Relaxed structures from a DFT study of CH2C(OH)CHCO adsorbed on Ni(111)

They can include metastable forms and reference structures, such as a clean host or a free molecule. Learned potentials proposed many of the starting structures, and made any amorphous part.

A slab (C4H4Ni64O2, net moment 38.1 μB), relaxed in rev-vdW-DF2 with the first 32 atoms held:
74
Lattice="9.8909 0 0 -4.9455 8.5658 0 0 0 22.5" pbc="T T F"
Ni 0 0 6
Ni 2.473 0 6
Ni 4.946 0 6
Ni 7.418 0 6
Ni -1.236 2.141 6
Ni 1.236 2.141 6
Ni 3.709 2.141 6
Ni 6.182 2.141 6
Ni -2.473 4.283 6
Ni 0 4.283 6
Ni 2.473 4.283 6
Ni 4.946 4.283 6
Ni -3.709 6.424 6
Ni -1.236 6.424 6
Ni 1.236 6.424 6
Ni 3.709 6.424 6
Ni 0 1.428 8.019
Ni 2.473 1.428 8.019
Ni 4.946 1.428 8.019
Ni 7.418 1.428 8.019
Ni -1.236 3.569 8.019
Ni 1.236 3.569 8.019
Ni 3.709 3.569 8.019
Ni 6.182 3.569 8.019
Ni -2.473 5.71 8.019
Ni 0 5.71 8.019
Ni 2.473 5.71 8.019
Ni 4.946 5.71 8.019
Ni -3.709 7.852 8.019
Ni -1.236 7.852 8.019
Ni 1.236 7.852 8.019
Ni 3.709 7.852 8.019
Ni 1.238 0.708 10.026
Ni 3.719 0.709 10.021
Ni 6.196 0.707 10.039
Ni 2.478 2.846 10.01
Ni 4.963 2.845 10.04
Ni 0 2.86 10.034
Ni -1.223 5.002 10.035
Ni 1.243 5.001 10.025
Ni 3.718 4.995 10.014
Ni 6.194 4.996 10.022
Ni -2.443 7.132 10.047
Ni 0.014 7.143 10.033
Ni 4.956 7.138 10.024
Ni 8.639 0.694 10.061
Ni 7.416 2.843 10.051
Ni 2.466 7.127 10.053
Ni 2.472 0.01 12.022
Ni -1.202 2.141 12.018
Ni 1.245 2.134 12.027
Ni 3.683 2.149 12.008
Ni 2.51 4.245 11.983
Ni -2.463 4.298 12.009
Ni 0.013 4.254 12.039
Ni 4.958 4.303 12.009
Ni -3.68 6.428 12.024
Ni 3.766 6.406 12.008
Ni -4.924 8.56 12.031
Ni 4.934 0.049 12.057
Ni 6.19 2.201 12.121
Ni -1.206 6.443 12.085
Ni 1.276 6.365 12.097
Ni 2.49 8.519 12.16
C 6.014 0.448 13.56
C 0.112 6.043 13.788
O 6.059 1.658 13.994
H -0.727 6.734 14.041
C 1.434 6.565 14.128
C 1.845 7.947 14.135
H -0.069 5.048 14.224
H 2.067 4.822 14.674
O 2.321 5.761 14.792
H 2.619 8.209 14.867

A slab (C4H4Ni64O2, net moment 38.2 μB), relaxed in rev-vdW-DF2 with the first 32 atoms held:
74
Lattice="9.8909 0 0 -4.9455 8.5658 0 0 0 22.5" pbc="T T F"
Ni 0 0 6
Ni 2.473 0 6
Ni 4.946 0 6
Ni 7.418 0 6
Ni -1.236 2.141 6
Ni 1.236 2.141 6
Ni 3.709 2.141 6
Ni 6.182 2.141 6
Ni -2.473 4.283 6
Ni 0 4.283 6
Ni 2.473 4.283 6
Ni 4.946 4.283 6
Ni -3.709 6.424 6
Ni -1.236 6.424 6
Ni 1.236 6.424 6
Ni 3.709 6.424 6
Ni 0 1.428 8.019
Ni 2.473 1.428 8.019
Ni 4.946 1.428 8.019
Ni 7.418 1.428 8.019
Ni -1.236 3.569 8.019
Ni 1.236 3.569 8.019
Ni 3.709 3.569 8.019
Ni 6.182 3.569 8.019
Ni -2.473 5.71 8.019
Ni 0 5.71 8.019
Ni 2.473 5.71 8.019
Ni 4.946 5.71 8.019
Ni -3.709 7.852 8.019
Ni -1.236 7.852 8.019
Ni 1.236 7.852 8.019
Ni 3.709 7.852 8.019
Ni 1.237 0.706 10.021
Ni 3.723 0.698 10.038
Ni 6.183 0.704 10.033
Ni 8.641 0.699 10.043
Ni 2.469 2.848 10.011
Ni -0.004 2.868 10.045
Ni 4.954 2.851 10.024
Ni 7.423 2.854 10.025
Ni 1.234 4.991 10.022
Ni 3.71 4.995 10.022
Ni 6.193 4.997 10.024
Ni -2.451 7.127 10.047
Ni 0.008 7.14 10.044
Ni 2.473 7.133 10.038
Ni 4.952 7.133 10.026
Ni -1.22 5.011 10.07
Ni 2.437 0.011 12.01
Ni 1.243 2.112 12.009
Ni 8.656 2.122 12.01
Ni 3.691 2.172 11.991
Ni 6.188 2.159 12.029
Ni 2.513 4.263 12.004
Ni 4.955 4.285 12.026
Ni 7.397 4.274 12.012
Ni -3.706 6.419 12.026
Ni 3.729 6.411 12.019
Ni 4.934 8.551 12.022
Ni 4.934 0.065 12.118
Ni 0.012 4.21 12.114
Ni 1.267 6.371 12.061
Ni 2.456 8.545 12.091
Ni -1.232 6.473 12.159
C 0.191 5.931 13.559
C 6.09 0.322 13.825
O 0.154 4.724 13.998
C -0.601 6.993 14.127
H 1.973 8.184 14.068
C -0.183 8.374 14.142
H 6.277 1.313 14.265
H 4.137 1.545 14.714
O 3.873 0.607 14.81
H -1.374 6.723 14.858

A slab (C4H4Ni64O2, net moment 38.1 μB), relaxed in rev-vdW-DF2 with the first 32 atoms held:
74
Lattice="9.8909 0 0 -4.9455 8.5658 0 0 0 22.5" pbc="T T F"
Ni 0 0 6
Ni 2.473 0 6
Ni 4.946 0 6
Ni 7.418 0 6
Ni -1.236 2.141 6
Ni 1.236 2.141 6
Ni 3.709 2.141 6
Ni 6.182 2.141 6
Ni -2.473 4.283 6
Ni 0 4.283 6
Ni 2.473 4.283 6
Ni 4.946 4.283 6
Ni -3.709 6.424 6
Ni -1.236 6.424 6
Ni 1.236 6.424 6
Ni 3.709 6.424 6
Ni 0 1.428 8.019
Ni 2.473 1.428 8.019
Ni 4.946 1.428 8.019
Ni 7.418 1.428 8.019
Ni -1.236 3.569 8.019
Ni 1.236 3.569 8.019
Ni 3.709 3.569 8.019
Ni 6.182 3.569 8.019
Ni -2.473 5.71 8.019
Ni 0 5.71 8.019
Ni 2.473 5.71 8.019
Ni 4.946 5.71 8.019
Ni -3.709 7.852 8.019
Ni -1.236 7.852 8.019
Ni 1.236 7.852 8.019
Ni 3.709 7.852 8.019
Ni 1.231 0.705 10.046
Ni 3.722 0.719 10.022
Ni 8.665 0.714 10.035
Ni 4.959 2.85 10.03
Ni 2.477 2.853 10.029
Ni 7.425 2.85 10.043
Ni 1.237 4.992 10.018
Ni 3.714 5.01 10.037
Ni 6.192 4.987 10.029
Ni -2.464 7.14 10.018
Ni 0.009 7.141 10.02
Ni 2.48 7.139 10.023
Ni 4.943 7.135 10.028
Ni 6.211 0.713 10.055
Ni -0.009 2.842 10.051
Ni -1.245 4.985 10.051
Ni 2.511 0.006 12.023
Ni 4.949 0.007 12.015
Ni 1.264 2.145 12.027
Ni 3.716 2.143 12.031
Ni 0.037 4.291 12.013
Ni 2.476 4.28 12.024
Ni 4.918 4.291 12.003
Ni -3.673 6.428 11.985
Ni -1.212 6.447 12.017
Ni 1.228 6.411 12
Ni -1.208 2.13 12.116
Ni 6.164 2.157 12.111
Ni -2.478 4.343 12.109
Ni 3.715 6.419 12.086
Ni -4.879 8.538 12.064
Ni 2.482 8.536 12.09
C 7.261 2.657 13.591
C 3.826 7.785 13.758
H 4.866 8.172 13.948
C 7.765 0.227 14.026
C 8.175 1.65 14.046
O 7.255 3.872 14.004
H 3.686 6.815 14.269
H 6.029 0.553 14.785
H -0.939 1.941 14.772
O 1.737 8.389 14.773

A slab (C4H4Ni64O2, net moment 38.7 μB), relaxed in rev-vdW-DF2 with the first 32 atoms held:
74
Lattice="9.8909 0 0 -4.9455 8.5658 0 0 0 22.5" pbc="T T F"
Ni 0 0 6
Ni 2.473 0 6
Ni 4.946 0 6
Ni 7.418 0 6
Ni -1.236 2.141 6
Ni 1.236 2.141 6
Ni 3.709 2.141 6
Ni 6.182 2.141 6
Ni -2.473 4.283 6
Ni 0 4.283 6
Ni 2.473 4.283 6
Ni 4.946 4.283 6
Ni -3.709 6.424 6
Ni -1.236 6.424 6
Ni 1.236 6.424 6
Ni 3.709 6.424 6
Ni 0 1.428 8.019
Ni 2.473 1.428 8.019
Ni 4.946 1.428 8.019
Ni 7.418 1.428 8.019
Ni -1.236 3.569 8.019
Ni 1.236 3.569 8.019
Ni 3.709 3.569 8.019
Ni 6.182 3.569 8.019
Ni -2.473 5.71 8.019
Ni 0 5.71 8.019
Ni 2.473 5.71 8.019
Ni 4.946 5.71 8.019
Ni -3.709 7.852 8.019
Ni -1.236 7.852 8.019
Ni 1.236 7.852 8.019
Ni 3.709 7.852 8.019
Ni 1.239 0.711 10.021
Ni 3.718 0.714 10.012
Ni 6.193 0.716 10.033
Ni 8.649 0.706 10.04
Ni -0.006 2.847 10.035
Ni 2.479 2.862 10.009
Ni 4.963 2.864 10.042
Ni -1.242 4.987 10.036
Ni 1.248 5.003 10.019
Ni -2.47 7.129 10.024
Ni 0.01 7.134 10.018
Ni 4.947 7.131 10.02
Ni 7.425 2.849 10.063
Ni 3.731 4.992 10.051
Ni 6.181 4.975 10.067
Ni 2.482 7.154 10.055
Ni 1.272 2.139 12.004
Ni 3.673 2.123 11.978
Ni 0.034 4.3 12.005
Ni 2.463 4.289 12.013
Ni -3.707 6.439 12.014
Ni -1.223 6.434 12.018
Ni 1.241 6.424 12.034
Ni 3.706 6.433 12.029
Ni -4.912 8.536 12.006
Ni -0.032 8.531 11.994
Ni -2.47 8.555 12.02
Ni -1.138 2.137 12.063
Ni 6.145 2.122 12.071
Ni -2.435 4.335 12.071
Ni 4.902 4.285 12.192
Ni 2.453 8.551 12.182
C 7.341 1.221 13.614
O 8.466 1.772 13.997
C 6.085 1.833 14.051
C 6.031 3.271 14.179
C 4.837 4.055 14.2
H 5.218 1.234 14.339
O 7.208 3.97 14.283
H 7.939 3.273 14.377
H 3.921 3.512 14.456
H 4.929 5.038 14.671
